Relaxed structures: MgSe/In0.4375Al0.5625P on In0.3125Ga0.6875As(110)

Each layer is strained to the substrate's lattice, and an alloy is one quasirandom cell.

Bulk In0.4375Al0.5625P, strained in its (110) plane (9 Al, 7 In and 16 P atoms), relaxed in r2SCAN+rVV10:
32
Lattice="8.184 0 0 0 11.574 0 0 0 7.8562" pbc="T T T"
In 4.127 0.028 0.945
In 8.148 0.028 0.948
P 2.149 4.331 0.878
Al 4.125 5.713 0.947
In 8.152 5.706 0.945
P 6.136 10.025 0.882
P 6.036 4.221 0.981
P 2.047 10.141 0.986
P 4.207 1.465 3.049
P 8.07 1.491 3.038
In 2.062 2.896 2.995
Al 6.122 2.899 2.993
P 4.093 7.042 2.953
In 2.067 8.635 3.008
In 6.12 8.627 3.005
P 0.003 7.131 3.05
Al 4.119 0.046 4.943
Al 8.152 0.06 4.944
P 6.138 4.354 4.912
Al 4.121 5.724 4.939
Al 8.153 5.732 4.943
P 2.052 10.351 4.915
P 2.043 4.463 5.019
P 6.126 10.235 5.022
P -0.001 1.602 6.78
P 4.092 1.578 6.764
Al 2.063 2.92 6.827
Al 6.121 2.907 6.829
P 8.073 7.247 6.763
In 2.065 8.635 6.818
Al 6.124 8.646 6.822
P 4.207 7.158 6.858

A superlattice of the two layers (18 Al, 14 In, 32 Mg, 32 P and 32 Se atoms), relaxed in r2SCAN:
128
Lattice="8.1841 0 0 0 11.574 0 0 0 32.9152" pbc="T T T"
Mg 4.103 0.065 0.999
Mg 8.171 0.063 0.992
Se 2.048 4.246 1.033
Se 6.136 4.21 1.004
Mg 4.111 5.805 0.969
Mg 8.165 5.795 1.006
Se 6.135 10.034 1.011
Se 2.046 10.116 1.161
Se 4.099 1.347 3.218
Se 8.177 1.346 3.214
Mg 2.047 2.839 3.197
Mg 6.137 2.847 3.196
Se 0 7.116 3.2
Se 4.093 7.109 3.183
Mg 2.048 8.623 3.234
Mg 6.136 8.623 3.175
Se 2.047 4.241 5.333
Se 6.137 4.243 5.336
Mg 0 5.742 5.349
Mg 4.093 5.746 5.346
Se 6.138 10.015 5.321
Se 2.047 10.024 5.365
Mg 4.095 11.526 5.352
Mg 8.181 11.526 5.352
Se 4.094 1.349 7.488
Se 8.183 1.348 7.493
Mg 2.047 2.852 7.481
Mg 6.138 2.856 7.487
Se 4.093 7.127 7.5
Se 8.183 7.133 7.489
Mg 2.048 8.632 7.503
Mg 6.137 8.636 7.478
Se 2.048 4.24 9.626
Se 6.137 4.235 9.64
Mg 8.183 5.74 9.63
Se 2.048 10.029 9.638
Se 6.137 10.025 9.623
Mg 4.094 11.533 9.631
Mg 8.183 11.532 9.64
Mg 4.094 5.745 9.656
Se 0 1.334 11.795
Se 4.094 1.34 11.777
Mg 2.046 2.841 11.765
Mg 6.139 2.845 11.788
Se -0.001 7.136 11.764
Se 4.094 7.127 11.815
Mg 2.049 8.632 11.775
Mg 6.137 8.635 11.767
Se 2.049 4.245 13.889
Se 6.138 4.24 13.927
Mg 0 5.729 13.894
Se 2.051 9.999 13.926
Se 6.136 10.002 13.92
Mg 0.001 11.512 13.943
Mg 4.093 11.507 13.909
Mg 4.094 5.732 13.969
Se 4.098 1.393 16.007
Se 8.178 1.436 16.036
Se 8.183 7.131 16.033
Mg 2.067 2.932 16.086
Mg 6.116 2.946 16.143
Mg 2.066 8.636 16.097
Mg 6.127 8.635 16.086
Se 4.104 7.044 16.211
P 2.159 4.385 18.122
P 2.046 10.135 18.079
P 6.139 10.083 18.103
P 6.023 4.31 18.261
Al 4.102 5.709 18.309
In 8.171 5.681 18.295
In 4.113 11.553 18.279
In 8.164 11.556 18.287
In 2.061 2.975 20.234
Al 6.119 2.984 20.233
P 4.088 7.146 20.211
In 2.065 8.734 20.188
In 6.117 8.72 20.238
P 4.2 1.545 20.277
P 8.074 1.574 20.267
P 0.003 7.234 20.292
P 2.05 10.428 22.125
Al 4.116 0.126 22.182
Al 8.153 0.142 22.181
P 6.137 4.427 22.161
Al 4.119 5.804 22.183
Al 8.153 5.814 22.184
P 2.042 4.54 22.266
P 6.126 10.317 22.266
P -0.001 1.679 24.019
P 4.09 1.655 24.007
P 8.071 7.325 24.007
In 2.063 8.715 24.042
Al 2.061 2.999 24.075
Al 6.121 2.984 24.074
P 4.206 7.239 24.095
Al 6.123 8.726 24.067
In 8.148 0.105 26.046
P 2.148 4.406 25.986
Al 4.124 5.788 26.032
P 6.136 10.1 25.988
In 4.127 0.106 26.051
P 6.035 4.3 26.078
In 8.153 5.785 26.052
P 2.047 10.216 26.076
P 4.091 7.112 28.029
P 8.072 1.574 28.133
In 2.064 2.979 28.112
Al 6.121 2.979 28.088
In 2.068 8.71 28.105
In 6.12 8.698 28.113
P 4.207 1.541 28.16
P 0.005 7.199 28.167
Al 8.154 0.15 30.044
P 6.138 4.428 30.012
Al 4.123 5.811 30.023
P 2.049 10.444 30.018
Al 4.122 0.139 30.073
Al 8.152 5.815 30.079
P 6.136 10.329 30.12
P 2.046 4.537 30.159
Al 6.138 2.882 31.837
In 2.04 8.658 31.832
P 0.001 1.611 31.917
P 4.091 1.615 31.93
Al 2.046 2.899 31.88
P 4.209 7.308 31.866
P 8.062 7.302 31.925
Al 6.139 8.697 31.856
